Relaxed structures from a DFT study of these cases:
- an O vacancy near the interface of amorphous SiO2 on amorphous InGaZnO4 (model 2)
- an O vacancy with added F near the interface of amorphous SiO2 on amorphous InGaZnO4 (model 2)

They can include metastable forms and reference structures, such as a clean host or a free molecule. Learned potentials proposed many of the starting structures, and made any amorphous part.

A periodic cell (FGa20In20O150Si35Zn20, charge +1), relaxed in r2SCAN:
246
Lattice="11 0 0 0 11 0 0 0 26.7144" pbc="T T T"
In 8.45 5.838 0.133
In 0.017 9.076 0.079
Zn 9.063 1.225 0.247
O 7.025 1.513 0.243
O 3.533 9.102 0.168
Zn 10.771 3.572 0.608
O 7.279 4.009 0.583
O 6.735 6.944 0.767
O 6.793 9.515 0.922
Zn 5.904 0.208 0.967
O 9.758 10.599 1.042
Ga 2.57 10.561 1.117
Zn 2.675 7.598 1.228
O 9.741 7.857 1.307
Zn 2.408 2.58 1.674
O 3.959 6.269 1.687
O 4.252 0.092 1.817
O 9.598 2.464 1.83
O 1.45 9.224 1.825
O 1.071 4.099 2.015
O 9.127 5.364 2.128
O 1.66 0.895 2.199
In 8.468 9.252 2.281
Zn 10.71 6.617 2.39
Zn 10.592 0.758 2.47
In 7.911 3.456 2.599
In 5.729 6.663 2.588
O 1.503 6.876 2.928
O 3.553 3.336 2.966
In 2.831 5.255 3.166
O 6.63 2.032 3.417
O 7.48 7.657 3.466
Ga 4.593 10.277 3.468
O 6.77 5.085 3.644
Ga 1.642 8.621 3.646
O 8.98 10.853 3.556
O 3.547 8.781 3.716
In 0.056 3.614 3.756
O 6.4 10.203 3.77
Ga 8.504 6.004 3.858
Zn 4.824 2.405 4.02
Zn 1.943 0.881 4.312
O 0.153 1.639 4.253
O 9.16 4.078 4.419
O 4.441 6.257 4.408
O 10.075 6.768 4.447
O 3.892 0.628 4.523
Ga 7.355 0.689 4.475
O 0.91 10.036 4.636
O 1.538 4.658 5.056
Zn 6.91 8.675 5.129
Zn 10.093 0.045 5.172
Ga 5.737 5.145 5.322
Ga 3.727 7.713 5.447
O 1.801 7.793 5.541
O 4.576 3.643 5.608
O 8.677 1.321 5.689
O 5.055 9.004 5.961
Ga 2.762 3.643 6.11
In 0.249 6.331 6.135
O 6.653 6.733 6.118
O 8.368 9.562 6.074
O 6.224 0.958 6.235
O 2.316 1.831 6.22
In 9.053 3.272 6.424
O 7.052 4.224 6.392
In 4.359 0.031 6.526
Ga 1.108 9.472 6.477
O 10.995 10.98 6.926
O 3.976 6.667 7.022
O 9.55 5.32 7.121
Zn 6.146 2.705 7.248
Zn 7.89 0.398 7.335
Ga 7.74 5.8 7.318
O 2.707 9.895 7.264
Ga 0.888 1.506 7.402
O 10.879 3.031 7.449
O 10.881 8.322 7.448
Zn 5.569 7.728 7.495
Ga 9.057 8.83 7.586
O 2.8 4.108 7.881
O 8.012 2.288 8.132
O 1.067 6.085 8.182
Ga 2.967 5.957 8.36
O 8.193 7.403 8.359
O 4.433 0.628 8.58
Zn 0.047 4.486 8.742
Zn 3.363 2.507 8.847
O 8.372 10.122 8.775
O 5.384 3.073 8.98
O 7.178 5.238 9.05
O 5.413 8.755 9.027
O 1.696 1.442 9.058
Ga 0.655 7.811 9.237
In 3.531 9.713 9.187
O 2.566 7.741 9.541
Ga 8.596 2.678 9.826
O 4.148 5.74 9.811
Ga 8.703 6.152 9.82
Ga 5.649 4.654 9.918
O 0.485 9.57 10.03
O 9.976 1.492 10.108
Zn 9.803 10.557 10.057
O 9.473 4.365 10.162
O 10.316 7.052 10.23
In 7.005 8.909 10.313
In 5.28 1.332 10.443
Ga 0.703 1.971 10.497
O 3.692 2.647 10.818
O 1.036 3.806 10.782
O 7.342 2.116 11.092
Ga 3.679 7.061 11.141
O 3.467 10.587 11.065
O 7.862 7.089 11.18
O 6.067 10.595 11.287
O 8.697 9.709 11.521
Ga 2.727 3.917 11.646
O 5.911 4.717 11.737
In 1.542 10.091 11.748
O 5.29 7.853 11.845
Zn 10.559 4.624 11.926
O 0.902 1.088 12.078
O 2.975 5.669 12.249
In 9.633 7.926 12.261
O 2.688 8.246 12.276
In 7.555 0.336 12.493
Zn 6.941 3.371 12.668
O 10.789 6.281 12.808
In 6.664 6.387 12.785
In 4.364 9.616 12.771
Zn 1.461 7.03 13.215
O 0.291 9.026 13.298
O 2.579 3.384 13.399
O 6.134 1.843 13.457
O 8.088 4.715 13.519
O 10.339 3.439 13.591
O 8.971 0.672 13.833
O 8.139 7.56 13.817
O 2.421 10.46 13.798
In 0.942 2.065 13.889
O 5.634 10.478 14.132
In 3.433 5.032 14.3
O 5.239 6.201 14.397
Si 1.119 9.822 14.492
Si 9.179 4.079 14.577
Si 5.592 0.989 14.74
O 0.151 0.047 14.981
O 2.142 6.475 15.104
Si 9.506 10.941 15.142
O 4.125 1.488 15.219
O 8.97 9.442 15.332
O 8.319 2.997 15.422
Si 8.122 8.077 15.355
O 3.982 8.223 15.603
O 1.635 2.481 15.716
O 9.87 5.017 15.721
Si 5.255 7.22 15.703
O 6.546 8.154 15.751
O 1.4 8.881 15.762
O 6.588 1.141 16.012
Si 3.155 2.379 16.146
Si 2.492 7.743 16.091
O 3.889 3.937 16.16
O 9.168 0.745 16.484
Si 7.977 1.832 16.491
O 8.749 7.158 16.496
O 5.029 6.207 16.942
Si 9.395 5.804 17.074
Si 4.658 4.716 17.445
O 3.135 1.881 17.664
O 2.535 7.523 17.672
O 5.963 3.904 17.822
O 8.342 4.947 17.931
O 7.948 2.355 18.002
O 10.559 6.262 18.1
O 0.729 0.685 18.401
Si 7.418 3.777 18.551
O 3.623 4.733 18.654
Si 1.98 1.698 18.778
O 1.305 3.101 19.212
Si 2.591 7.832 19.271
O 9.826 9.748 19.281
Si 10.838 0 19.585
O 3 9.36 19.596
Si 10.798 6.516 19.695
O 1.151 7.389 19.845
O 2.855 1.025 19.964
O 3.699 6.927 20.008
O 7.329 3.7 20.148
F 6.692 6.002 20.135
Si 3.67 5.325 20.178
O 9.936 1.111 20.373
O 10.875 5.038 20.388
O 9.674 7.416 20.456
Si 1.058 3.939 20.577
Si 9.251 8.967 20.629
Si 2.538 10.568 20.584
O 0.939 10.45 20.656
O 2.357 4.811 20.941
O 4.879 4.768 21.022
O 7.662 9.033 20.999
Si 6.508 4.7 21.187
O 0.866 2.838 21.75
Si 9.372 0.583 21.806
O 7.751 0.542 21.887
O 9.787 9.963 21.863
O 3.159 10.561 22.056
Si 7.207 10.03 22.221
O 5.615 9.923 22.325
O 6.222 3.389 22.351
O 7.259 5.562 22.378
O 10.003 1.486 22.989
Si 4.417 10.729 23.033
Si 0.412 2.27 23.177
O 4.943 1.232 23.312
O 9.605 5.032 23.423
O 8.866 7.455 23.418
Si 5.457 2.746 23.586
Si 8.265 5.943 23.558
O 7.793 9.759 23.73
O 1.379 1.257 24.029
O 0.453 3.506 24.214
O 4.085 3.469 24.176
O 0.944 6.049 24.277
Si 8.856 8.741 24.402
O 3.966 10.075 24.447
Si 10.786 4.932 24.493
O 6.544 2.838 24.816
O 3.186 7.481 24.777
O 10.279 9.291 24.884
O 7.578 5.723 24.985
Si 2.072 6.449 25.365
Si 4.008 8.756 25.373
O 5.573 8.344 25.477
Si 1.244 1.335 25.651
Si 3.533 3.609 25.682
O 8.167 8.237 25.817
O 2.807 5.045 25.877
O 10.259 4.957 26.058
O 10.829 1.886 26.232
O 2.429 2.442 26.224
O 1.562 10.882 26.29
Si 6.405 2.965 26.418
O 1.314 7.207 26.587
Si 6.737 8.282 26.559
O 4.796 3.253 26.691

A periodic cell (FGa20In20O150Si35Zn20, net moment 1 μB), relaxed in HSE06:
246
Lattice="11 0 0 0 11 0 0 0 26.7144" pbc="T T T"
O 4.762 3.051 0.008
In 10.93 8.971 0.044
O 6.972 1.395 0.144
In 8.358 5.744 0.122
Zn 9.006 1.136 0.231
O 3.391 9.009 0.17
O 7.213 3.912 0.559
Zn 10.648 3.522 0.685
O 6.703 6.918 0.721
Zn 5.834 0.172 0.995
O 6.677 9.45 1.008
O 9.712 10.502 0.964
Ga 2.458 10.515 1.098
Zn 2.582 7.527 1.247
O 9.668 7.763 1.265
O 4.16 0.014 1.792
O 9.459 2.365 1.8
Zn 2.273 2.567 1.766
O 3.953 6.293 1.757
O 1.345 9.168 1.806
O 0.941 4.074 2.073
O 9.036 5.301 2.107
O 1.576 0.847 2.162
In 8.458 9.213 2.241
Zn 10.677 6.539 2.35
Zn 10.517 0.719 2.451
In 7.866 3.421 2.619
In 5.729 6.674 2.599
O 1.464 6.834 2.942
O 3.479 3.35 2.977
In 2.845 5.274 3.231
O 6.561 2.006 3.381
O 7.456 7.639 3.462
Ga 4.51 10.274 3.472
O 8.896 10.789 3.527
Ga 1.588 8.595 3.643
O 6.733 5.077 3.659
O 3.476 8.78 3.738
Ga 8.472 5.972 3.845
O 6.304 10.199 3.797
In 0.057 3.618 3.878
Zn 4.767 2.41 4.031
Zn 1.875 0.824 4.289
O 0.125 1.64 4.253
Ga 7.325 0.661 4.425
O 9.122 4.055 4.412
O 4.427 6.282 4.44
O 10.055 6.706 4.42
O 3.821 0.634 4.513
O 0.875 10.01 4.629
O 1.527 4.662 5.105
Zn 6.857 8.691 5.125
Zn 10.049 0.09 5.156
Ga 5.712 5.157 5.346
Ga 3.685 7.731 5.469
O 1.756 7.788 5.549
O 8.588 1.337 5.639
O 4.536 3.676 5.591
O 5.002 9.016 5.983
In 0.226 6.359 6.128
O 6.627 6.725 6.15
O 8.291 9.562 6.115
Ga 2.751 3.638 6.161
O 6.142 0.969 6.265
O 2.327 1.832 6.291
In 8.991 3.235 6.41
O 7.019 4.224 6.424
In 4.286 0.072 6.526
Ga 1.069 9.496 6.477
O 10.976 10.989 6.934
O 3.931 6.696 7.045
O 9.531 5.313 7.1
Zn 7.834 0.376 7.29
Zn 6.142 2.686 7.294
Ga 7.718 5.79 7.339
O 2.674 9.891 7.275
Ga 0.866 1.505 7.426
O 10.845 3.025 7.39
Zn 5.532 7.745 7.502
O 10.852 8.336 7.456
Ga 9.029 8.832 7.592
O 2.799 4.133 7.917
O 8.043 2.266 8.139
O 1.039 6.105 8.177
Ga 2.944 5.969 8.384
O 8.198 7.389 8.363
O 4.391 0.621 8.599
Zn 10.928 4.533 8.614
O 8.361 10.117 8.793
Zn 3.312 2.524 8.905
O 5.392 3.07 9.025
O 1.627 1.482 9.103
O 7.178 5.248 9.084
O 5.412 8.744 9.066
Ga 0.643 7.823 9.239
In 3.535 9.704 9.177
O 2.552 7.74 9.554
Ga 8.607 2.695 9.815
O 4.16 5.767 9.819
Ga 8.695 6.181 9.833
Ga 5.64 4.654 9.935
Zn 9.825 10.57 10.023
O 9.494 4.386 10.137
O 0.496 9.575 10.058
O 9.956 1.505 10.209
O 10.304 7.084 10.241
In 7.022 8.955 10.308
In 5.271 1.34 10.414
Ga 0.683 1.998 10.569
O 3.707 2.643 10.881
O 1.057 3.794 10.916
O 7.354 2.151 11.091
Ga 3.692 7.077 11.148
O 3.481 10.567 11.057
O 7.868 7.133 11.194
O 6.099 10.639 11.294
O 8.721 9.728 11.522
Ga 2.751 3.9 11.716
O 5.921 4.759 11.763
In 1.565 10.117 11.754
Zn 10.592 4.665 11.939
O 5.295 7.864 11.878
O 0.939 1.105 12.141
O 3.009 5.679 12.263
In 9.656 7.949 12.255
O 2.703 8.265 12.282
In 7.647 0.401 12.417
Zn 6.917 3.383 12.661
In 4.39 9.639 12.745
O 10.785 6.313 12.837
In 6.693 6.426 12.787
Zn 1.459 7.068 13.209
O 0.319 9.06 13.317
O 6.248 1.802 13.482
O 2.632 3.445 13.494
O 8.103 4.682 13.54
O 10.354 3.381 13.599
O 2.449 10.496 13.799
O 8.932 0.588 13.904
In 1.02 2.099 13.944
O 8.187 7.568 13.85
O 5.582 10.46 14.174
In 3.499 5.13 14.284
O 5.316 6.258 14.436
Si 1.152 9.864 14.493
Si 9.188 4.011 14.563
Si 5.653 0.965 14.742
O 0.18 0.076 15.006
O 2.211 6.545 15.101
O 4.226 1.587 15.195
Si 9.545 10.913 15.191
O 8.327 2.96 15.449
Si 8.22 8.051 15.396
O 9.098 9.392 15.431
O 4.066 8.278 15.622
O 9.91 4.92 15.708
Si 5.341 7.285 15.728
O 1.741 2.453 15.787
O 6.656 8.172 15.822
O 1.471 8.941 15.768
O 6.621 1.082 16.045
Si 3.279 2.465 16.136
Si 2.566 7.809 16.071
O 3.955 4.051 16.151
O 9.202 0.728 16.534
Si 7.993 1.794 16.512
O 8.858 7.089 16.505
Si 9.503 5.725 17.046
O 5.114 6.289 16.98
Si 4.725 4.798 17.437
O 3.425 2.064 17.683
O 2.606 7.57 17.651
O 6.033 3.991 17.811
O 7.937 2.356 18.02
O 8.452 4.947 18
O 10.774 6.063 17.989
O 1.079 0.832 18.273
Si 7.464 3.796 18.54
O 3.745 4.844 18.693
Si 2.291 1.811 18.788
O 10.496 9.661 18.78
O 8.03 9.236 18.999
Si 2.62 7.911 19.228
Si 0.094 0.081 19.306
O 1.582 3.156 19.316
O 2.943 9.453 19.544
Si 10.938 6.442 19.563
O 1.208 7.402 19.796
Si 9.433 8.945 19.818
O 9.87 0.996 19.884
O 3.132 1.065 19.957
O 3.744 7.074 20.013
O 9.686 7.363 20.039
O 7.34 3.812 20.148
Si 3.859 5.483 20.186
O 0.128 5.07 20.411
Si 2.613 10.664 20.567
O 1.007 10.773 20.63
Si 1.32 3.995 20.671
O 5.29 5.252 20.828
O 2.673 4.811 21.046
O 9.601 9.796 21.209
Si 9.328 0.425 21.31
F 7.226 8.873 21.317
Si 6.503 4.388 21.414
O 7.716 0.456 21.543
O 0.999 2.93 21.833
O 3.197 10.505 22.032
O 5.828 3.189 22.274
O 7.414 5.33 22.318
Si 7.196 10.112 22.312
O 10.08 1.205 22.499
O 5.659 10.099 22.69
Si 0.238 2.187 23.044
Si 4.279 10.711 23.189
O 8.32 7.625 23.337
O 9.744 5.606 23.475
O 4.602 1.235 23.583
Si 8.187 6.03 23.55
Si 5.24 2.708 23.681
O 8.097 10.068 23.659
O 1.234 1.355 24.03
O 10.62 3.314 23.993
O 3.982 3.574 24.269
O 1.145 5.499 24.385
Si 8.791 8.773 24.37
Si 10.669 4.833 24.505
O 3.713 9.914 24.455
O 6.443 2.829 24.774
O 3.149 7.294 24.828
O 10.314 8.951 24.796
O 7.552 5.673 24.961
Si 3.884 8.629 25.407
Si 2.08 6.242 25.473
O 5.476 8.351 25.503
Si 1.158 1.329 25.658
Si 3.495 3.549 25.809
O 8.046 8.45 25.789
O 10.167 4.866 26.064
O 2.332 2.432 26.223
O 2.904 4.995 26.18
O 1.507 10.867 26.234
O 10.766 1.873 26.253
Si 6.367 2.857 26.396
O 1.233 7.061 26.577
Si 6.659 8.292 26.571

A periodic cell (FGa20In20O150Si35Zn20, charge -1), relaxed in HSE06:
246
Lattice="11 0 0 0 11 0 0 0 26.7144" pbc="T T T"
In 0.024 9.093 0.069
O 3.561 9.122 0.12
Zn 9.047 1.201 0.202
O 6.984 1.43 0.236
O 7.244 3.918 0.542
Zn 10.743 3.567 0.59
O 6.737 6.873 0.717
Zn 5.894 0.09 0.941
O 6.837 9.437 0.916
O 9.778 10.611 0.987
Ga 2.573 10.589 1.086
Zn 2.708 7.623 1.199
O 9.838 7.935 1.376
Zn 2.386 2.639 1.667
O 3.997 6.314 1.709
O 4.252 0.065 1.81
O 9.547 2.455 1.752
O 1.498 9.235 1.795
O 1.015 4.134 2.009
O 9.071 5.381 2.029
O 1.672 0.93 2.137
Zn 10.747 6.558 2.301
In 8.539 9.282 2.263
Zn 10.597 0.801 2.409
In 7.923 3.461 2.581
In 5.768 6.692 2.578
O 1.521 6.881 2.927
O 3.524 3.391 2.97
In 2.877 5.315 3.189
O 6.626 2.08 3.421
O 7.487 7.683 3.444
Ga 4.567 10.31 3.487
O 8.938 10.864 3.535
O 6.783 5.114 3.636
Ga 1.65 8.634 3.616
O 3.543 8.806 3.735
In 0.104 3.659 3.8
Ga 8.521 6.028 3.775
O 6.364 10.239 3.778
Zn 4.814 2.449 4.018
Zn 1.933 0.872 4.241
O 0.177 1.686 4.215
Ga 7.375 0.706 4.422
O 9.176 4.087 4.362
O 4.461 6.307 4.418
O 10.095 6.729 4.402
O 3.871 0.671 4.518
O 0.939 10.05 4.604
Zn 10.109 0.152 5.128
O 1.555 4.69 5.078
Zn 6.89 8.718 5.11
Ga 5.755 5.183 5.315
O 1.792 7.822 5.539
Ga 3.722 7.756 5.457
O 4.574 3.709 5.587
O 8.632 1.37 5.653
O 5.036 9.048 5.976
Ga 2.781 3.675 6.138
In 0.259 6.381 6.099
O 6.641 6.753 6.139
O 8.311 9.591 6.106
O 6.172 0.996 6.271
O 2.362 1.868 6.283
In 9.025 3.277 6.376
O 7.06 4.252 6.396
In 4.314 0.102 6.536
Ga 1.106 9.522 6.455
O 0.015 0.019 6.903
O 3.945 6.73 7.042
O 9.551 5.341 7.085
Zn 7.864 0.413 7.287
Zn 6.171 2.726 7.277
Ga 7.741 5.821 7.319
O 2.702 9.916 7.276
Ga 0.893 1.538 7.406
O 10.866 3.053 7.378
O 10.874 8.367 7.437
Zn 5.554 7.771 7.491
Ga 9.052 8.861 7.577
O 2.82 4.166 7.897
O 8.057 2.307 8.132
O 1.042 6.126 8.162
O 8.215 7.42 8.347
Ga 2.949 6.001 8.377
O 4.405 0.637 8.613
Zn 10.914 4.563 8.6
O 8.371 10.142 8.782
Zn 3.323 2.555 8.888
O 5.403 3.102 9.006
O 1.645 1.505 9.086
O 7.17 5.289 9.058
O 5.414 8.751 9.065
Ga 0.633 7.841 9.226
In 3.542 9.72 9.188
O 2.542 7.753 9.555
Ga 8.605 2.708 9.817
O 4.143 5.778 9.831
Ga 8.682 6.206 9.829
Ga 5.641 4.686 9.92
O 0.475 9.591 10.041
Zn 9.807 10.591 10.044
O 9.481 4.407 10.132
O 9.963 1.524 10.185
O 10.293 7.101 10.233
In 7.03 8.986 10.286
In 5.299 1.386 10.403
Ga 0.692 1.998 10.551
O 3.711 2.659 10.862
O 1.048 3.791 10.925
O 7.359 2.159 11.105
O 3.438 10.541 11.077
Ga 3.653 7.066 11.171
O 7.833 7.148 11.184
O 6.073 10.654 11.265
O 8.693 9.74 11.52
Ga 2.746 3.895 11.72
O 5.941 4.762 11.741
In 1.522 10.089 11.758
Zn 10.566 4.658 11.938
O 5.241 7.865 11.906
O 0.911 1.088 12.123
O 2.993 5.66 12.294
In 9.613 7.95 12.263
O 2.642 8.237 12.294
In 7.567 0.385 12.458
Zn 6.933 3.401 12.682
O 10.736 6.309 12.833
In 6.639 6.434 12.789
In 4.326 9.624 12.774
Zn 1.429 7.011 13.219
O 0.262 9.053 13.303
O 6.175 1.843 13.478
O 2.616 3.398 13.483
O 10.337 3.419 13.61
O 8.082 4.703 13.585
O 8.107 7.585 13.831
O 2.401 10.456 13.817
O 8.899 0.538 13.899
In 0.963 2.087 13.916
O 5.556 10.495 14.14
In 3.449 5.057 14.346
O 5.255 6.204 14.445
Si 1.096 9.824 14.499
Si 9.184 4.044 14.605
Si 5.592 0.996 14.743
O 0.128 0.03 15.019
O 2.134 6.475 15.112
O 4.154 1.563 15.229
Si 9.492 10.863 15.2
O 8.36 2.936 15.448
Si 8.106 8.033 15.389
O 9.036 9.341 15.447
O 3.972 8.22 15.62
Si 5.253 7.232 15.739
O 1.643 2.455 15.754
O 9.893 4.962 15.756
O 6.532 8.184 15.779
O 1.389 8.872 15.759
O 6.585 1.106 16.019
Si 2.481 7.74 16.089
Si 3.167 2.41 16.172
O 3.852 3.984 16.237
O 9.138 0.672 16.532
Si 7.972 1.785 16.513
O 8.629 7.017 16.497
O 5.014 6.237 16.985
Si 9.399 5.743 17.1
Si 4.719 4.73 17.489
O 3.169 1.871 17.676
O 6.061 3.915 17.666
O 2.518 7.499 17.663
O 7.931 2.3 18.021
O 8.463 4.843 18.031
O 10.565 6.311 18.069
O 0.753 0.711 18.413
Si 7.416 3.735 18.568
Si 2.013 1.709 18.787
O 3.819 4.687 18.794
O 1.364 3.125 19.206
Si 2.591 7.836 19.251
O 9.855 9.762 19.264
O 2.988 9.376 19.529
Si 10.858 0.014 19.583
Si 10.809 6.533 19.667
O 1.155 7.407 19.833
F 6.519 5.778 19.876
O 2.878 1.026 19.972
O 3.706 6.965 19.997
O 7.22 3.576 20.141
O 10.896 5.05 20.337
Si 3.743 5.377 20.278
O 9.946 1.116 20.362
O 9.691 7.433 20.425
Si 1.092 3.974 20.56
Si 9.277 8.98 20.608
O 0.96 10.46 20.647
Si 2.557 10.558 20.558
O 2.362 4.869 20.928
O 7.693 9.045 20.973
Si 6.475 4.646 21.196
O 4.849 4.937 21.299
O 0.882 2.87 21.725
Si 9.391 0.587 21.797
O 9.814 9.973 21.836
O 7.779 0.528 21.903
O 3.201 10.489 22.01
O 7.402 5.614 22.135
Si 7.252 10.009 22.227
O 5.662 9.902 22.315
O 6.245 3.37 22.354
O 10.029 1.502 22.96
Si 4.447 10.703 22.997
Si 0.433 2.293 23.152
O 4.919 1.212 23.253
O 9.634 5.011 23.369
Si 8.265 5.904 23.431
O 8.898 7.416 23.388
Si 5.468 2.719 23.54
O 7.843 9.714 23.721
O 1.39 1.271 23.995
O 4.094 3.437 24.149
O 0.479 3.519 24.19
O 0.959 6.045 24.271
Si 8.899 8.674 24.388
O 3.998 10.039 24.4
Si 10.788 4.937 24.46
O 6.513 2.719 24.809
O 7.534 5.639 24.828
O 3.214 7.465 24.757
O 10.311 9.229 24.87
Si 2.096 6.439 25.349
Si 4.04 8.739 25.345
O 5.605 8.333 25.466
Si 1.246 1.348 25.619
Si 3.539 3.59 25.643
O 2.844 5.039 25.843
O 8.2 8.158 25.796
O 10.234 4.947 26.011
O 10.829 1.892 26.184
O 2.413 2.46 26.189
O 1.583 10.899 26.247
Si 6.366 2.862 26.396
Si 6.776 8.225 26.538
O 1.351 7.189 26.573
O 4.774 3.207 26.671
In 8.336 5.683 26.698

A periodic cell (FGa20In20O150Si35Zn20, charge +1), relaxed in HSE06:
246
Lattice="11 0 0 0 11 0 0 0 26.7144" pbc="T T T"
O 4.737 3.063 0.01
O 6.952 1.397 0.146
In 8.328 5.714 0.094
In 10.94 8.991 0.069
Zn 8.984 1.151 0.23
O 3.404 9.027 0.194
O 7.193 3.906 0.559
Zn 10.644 3.53 0.667
O 6.702 6.913 0.719
Zn 5.818 0.15 0.963
O 6.684 9.445 1.012
O 9.695 10.53 1.008
Ga 2.467 10.527 1.12
Zn 2.588 7.54 1.253
O 9.687 7.805 1.304
Zn 2.277 2.585 1.742
O 4.165 0.033 1.81
O 9.456 2.378 1.796
O 3.953 6.293 1.752
O 1.348 9.19 1.829
O 0.937 4.083 2.058
O 9.031 5.311 2.09
O 1.589 0.867 2.197
Zn 10.684 6.538 2.334
In 8.449 9.215 2.261
Zn 10.531 0.75 2.443
In 7.862 3.426 2.615
In 5.731 6.671 2.591
O 1.468 6.845 2.943
O 3.454 3.347 3
In 2.842 5.282 3.224
O 6.569 2.019 3.415
O 7.456 7.642 3.466
Ga 4.519 10.276 3.477
O 8.904 10.808 3.554
O 6.737 5.08 3.654
Ga 1.579 8.602 3.651
Ga 8.477 5.977 3.831
O 3.47 8.794 3.755
O 6.316 10.192 3.804
In 0.06 3.631 3.863
Zn 4.764 2.418 4.027
Zn 1.884 0.863 4.321
O 0.102 1.645 4.25
O 9.124 4.048 4.406
O 4.429 6.283 4.435
O 10.061 6.697 4.416
O 3.842 0.631 4.539
Ga 7.302 0.664 4.452
O 0.849 10.021 4.643
O 1.523 4.675 5.099
Zn 6.871 8.675 5.137
Zn 10.062 0.058 5.153
Ga 5.717 5.159 5.339
Ga 3.686 7.731 5.465
O 1.753 7.801 5.549
O 4.547 3.672 5.602
O 8.621 1.31 5.659
O 5.016 9.011 5.986
Ga 2.751 3.652 6.147
In 0.227 6.356 6.128
O 8.318 9.555 6.109
O 2.286 1.854 6.24
O 6.626 6.723 6.151
O 6.195 0.962 6.253
In 9.005 3.256 6.408
O 7.032 4.222 6.411
In 4.33 0.038 6.529
Ga 1.075 9.491 6.488
O 10.973 0 6.925
O 3.927 6.697 7.037
O 9.533 5.317 7.097
Zn 7.865 0.371 7.328
Zn 6.143 2.699 7.283
Ga 7.724 5.791 7.337
O 2.678 9.905 7.272
Ga 0.866 1.52 7.419
O 10.834 3.029 7.411
Zn 5.53 7.729 7.512
O 10.858 8.341 7.462
Ga 9.033 8.822 7.603
O 2.799 4.131 7.907
O 8.031 2.269 8.129
O 1.041 6.103 8.173
Ga 2.944 5.972 8.381
O 8.193 7.384 8.364
O 4.411 0.621 8.578
Zn 10.947 4.532 8.645
O 8.366 10.111 8.796
Zn 3.325 2.533 8.897
O 5.392 3.07 9.013
O 1.648 1.484 9.083
O 7.183 5.236 9.075
O 5.413 8.756 9.055
Ga 0.647 7.823 9.246
In 3.531 9.702 9.178
O 2.555 7.739 9.545
Ga 8.611 2.687 9.817
O 4.169 5.771 9.807
Ga 8.698 6.17 9.835
Ga 5.645 4.656 9.935
Zn 9.817 10.558 10.048
O 9.492 4.377 10.139
O 0.5 9.576 10.057
O 9.968 1.498 10.175
O 10.303 7.079 10.233
In 7 8.927 10.338
In 5.276 1.331 10.418
Ga 0.692 1.992 10.551
O 3.719 2.652 10.864
O 1.06 3.796 10.883
O 3.485 10.579 11.047
O 7.352 2.135 11.08
Ga 3.706 7.073 11.146
O 7.874 7.115 11.199
O 6.093 10.631 11.295
O 8.709 9.713 11.528
Ga 2.749 3.905 11.704
O 5.924 4.752 11.757
In 1.57 10.119 11.753
Zn 10.597 4.651 11.943
O 5.314 7.868 11.861
O 0.945 1.109 12.126
O 3.019 5.678 12.255
In 9.658 7.94 12.263
O 2.72 8.267 12.27
In 7.627 0.38 12.441
Zn 6.923 3.374 12.654
In 4.392 9.638 12.747
O 10.805 6.31 12.818
In 6.704 6.41 12.797
Zn 1.473 7.071 13.209
O 0.331 9.053 13.31
O 6.24 1.804 13.475
O 2.628 3.439 13.475
O 8.108 4.679 13.523
O 10.36 3.386 13.594
O 2.457 10.491 13.789
O 8.953 0.604 13.885
In 1.018 2.094 13.939
O 8.198 7.554 13.854
O 5.609 10.459 14.157
In 3.499 5.117 14.284
O 5.313 6.255 14.426
Si 1.16 9.861 14.489
Si 9.189 4.014 14.558
Si 5.656 0.963 14.741
O 0.189 0.076 14.993
O 2.217 6.544 15.09
O 4.222 1.565 15.192
Si 9.551 10.921 15.178
O 8.326 2.962 15.438
Si 8.226 8.054 15.396
O 9.093 9.403 15.407
O 4.072 8.274 15.619
O 9.899 4.933 15.698
Si 5.345 7.277 15.723
O 1.745 2.452 15.777
O 6.661 8.163 15.817
O 1.478 8.939 15.764
O 6.628 1.083 16.038
Si 3.281 2.451 16.133
O 3.963 4.034 16.141
Si 2.572 7.805 16.068
O 9.212 0.736 16.522
Si 7.999 1.798 16.507
O 8.877 7.112 16.516
Si 9.495 5.728 17.044
O 5.12 6.273 16.969
Si 4.719 4.787 17.434
O 2.606 7.565 17.646
O 3.421 2.047 17.68
O 6.016 3.975 17.835
O 7.946 2.361 18.014
O 8.427 4.957 17.982
O 10.767 6.041 17.996
O 1.07 0.823 18.274
Si 7.46 3.796 18.542
O 3.713 4.848 18.669
Si 2.289 1.799 18.787
O 10.497 9.646 18.802
O 8.054 9.208 19.021
Si 2.615 7.901 19.225
Si 0.088 0.086 19.316
O 1.578 3.143 19.312
O 2.933 9.443 19.543
Si 10.94 6.418 19.566
O 1.199 7.394 19.788
Si 9.437 8.921 19.847
O 9.858 0.986 19.893
O 3.123 1.053 19.96
O 3.734 7.065 20.013
O 9.687 7.341 20.052
O 7.361 3.809 20.152
Si 3.848 5.472 20.168
O 0.132 5.052 20.42
Si 2.609 10.651 20.571
O 0.999 10.76 20.635
Si 1.326 3.977 20.671
O 5.29 5.233 20.777
O 2.678 4.793 21.043
O 9.591 9.79 21.224
Si 9.321 0.425 21.326
Si 6.502 4.398 21.398
F 7.205 8.863 21.369
O 7.711 0.449 21.562
O 1.014 2.902 21.83
O 3.188 10.488 22.038
O 5.83 3.21 22.277
O 7.38 5.38 22.293
Si 7.182 10.116 22.344
O 10.076 1.209 22.509
O 5.649 10.12 22.729
Si 0.259 2.168 23.049
Si 4.258 10.726 23.199
O 8.393 7.624 23.345
O 9.712 5.527 23.438
Si 8.182 6.032 23.53
O 4.565 1.261 23.565
Si 5.22 2.725 23.672
O 8.089 10.067 23.688
O 1.234 1.31 24.037
O 10.699 3.304 24.022
O 3.966 3.595 24.267
O 1.115 5.564 24.379
Si 8.809 8.781 24.386
Si 10.669 4.834 24.492
O 3.701 9.943 24.482
O 6.418 2.826 24.776
O 10.322 9.002 24.829
O 7.528 5.685 24.937
O 3.144 7.317 24.852
Si 3.884 8.652 25.421
Si 2.062 6.269 25.479
O 5.478 8.373 25.509
Si 1.147 1.32 25.662
Si 3.474 3.562 25.802
O 8.058 8.429 25.798
O 10.153 4.871 26.051
O 2.315 2.434 26.224
O 2.865 5 26.175
O 10.753 1.861 26.261
O 1.493 10.868 26.272
Si 6.339 2.856 26.394
O 1.225 7.082 26.598
Si 6.665 8.288 26.57
